Relaxed crystal structures

Ta3Ga2N (P4132), relaxed in r2SCAN+rVV10:
{"group": "P4_132", "cell": {"a": 6.962}, "sites": [["Ta", "12d", 0.125, 0.204, 0.454], ["Ga", "8c", 0.0687, 0.0687, 0.0687], ["N", "4a", 0.375, 0.375, 0.375]]}

Cu5Si (P-62m), relaxed in r2SCAN+rVV10:
{"group": "P-62m", "cell": {"a": 4.385, "c": 4.106}, "sites": [["Cu", "2c", "1/3", "2/3", 0], ["Cu", "3g", 0.3268, 0, 0.5], ["Si", "1a", 0, 0, 0]]}

UCo3Si2 (C2/m), relaxed in r2SCAN+rVV10:
{"group": "C2/m", "cell": {"a": 14.969, "b": 3.73, "c": 9.054, "beta": 107.27}, "sites": [["U", "2a", 0, 0, 0], ["U", "4i", 0.1627, 0, 0.6991], ["Co", "2d", 0, 0.5, 0.5], ["Co", "4i", 0.0475, 0, 0.335], ["Co", "4i", 0.2169, 0, 0.3887], ["Co", "4i", 0.323, 0, 0.0383], ["Co", "4i", 0.3824, 0, 0.8091], ["Si", "4i", 0.1959, 0, 0.1209], ["Si", "4i", 0.3621, 0, 0.5552], ["Si", "4i", 0.465, 0, 0.2315]]}

UCo3Si2 (C2/m), relaxed in PBEsol:
{"group": "C2/m", "cell": {"a": 15.049, "b": 3.668, "c": 8.936, "beta": 107.07}, "sites": [["U", "2a", 0, 0, 0], ["U", "4i", 0.1636, 0, 0.7045], ["Co", "2d", 0, 0.5, 0.5], ["Co", "4i", 0.0484, 0, 0.3373], ["Co", "4i", 0.2193, 0, 0.3879], ["Co", "4i", 0.3238, 0, 0.0455], ["Co", "4i", 0.3856, 0, 0.8136], ["Si", "4i", 0.194, 0, 0.1204], ["Si", "4i", 0.3616, 0, 0.5538], ["Si", "4i", 0.4657, 0, 0.2315]]}

Ca3Ni3Zn (Cmcm), relaxed in r2SCAN+rVV10:
{"group": "Cmcm", "cell": {"a": 4.15, "b": 10.231, "c": 12.795}, "sites": [["Ca", "4c", 0, 0.0096, 0.25], ["Ca", "8f", 0, 0.2783, 0.6053], ["Ni", "4c", 0, 0.3251, 0.25], ["Ni", "8f", 0, 0.4334, 0.0858], ["Zn", "4a", 0, 0, 0]]}

TiTa4Nb4 (I4/mmm), relaxed in r2SCAN+rVV10:
{"group": "I4/mmm", "cell": {"a": 9.852, "c": 3.294}, "sites": [["Ti", "2a", 0, 0, 0], ["Ta", "8h", 0.3334, 0.3334, 0], ["Nb", "8i", 0.3321, 0, 0]]}

Hf4BN3 (R-3m), relaxed in r2SCAN+rVV10:
{"group": "R-3m", "cell": {"a": 3.247, "c": 31.812}, "sites": [["Hf", "6c", 0, 0, 0.3758], ["Hf", "6c", 0, 0, 0.126], ["B", "3a", 0, 0, 0], ["N", "3b", 0, 0, 0.5], ["N", "6c", 0, 0, 0.2466]]}

Hf4BN3 (I4/mmm), relaxed in r2SCAN+rVV10:
{"group": "I4/mmm", "cell": {"a": 4.575, "c": 9.204}, "sites": [["Hf", "4c", 0, 0.5, 0], ["Hf", "4e", 0, 0, 0.2504], ["B", "2a", 0, 0, 0], ["N", "2b", 0, 0, 0.5], ["N", "4d", 0, 0.5, 0.25]]}
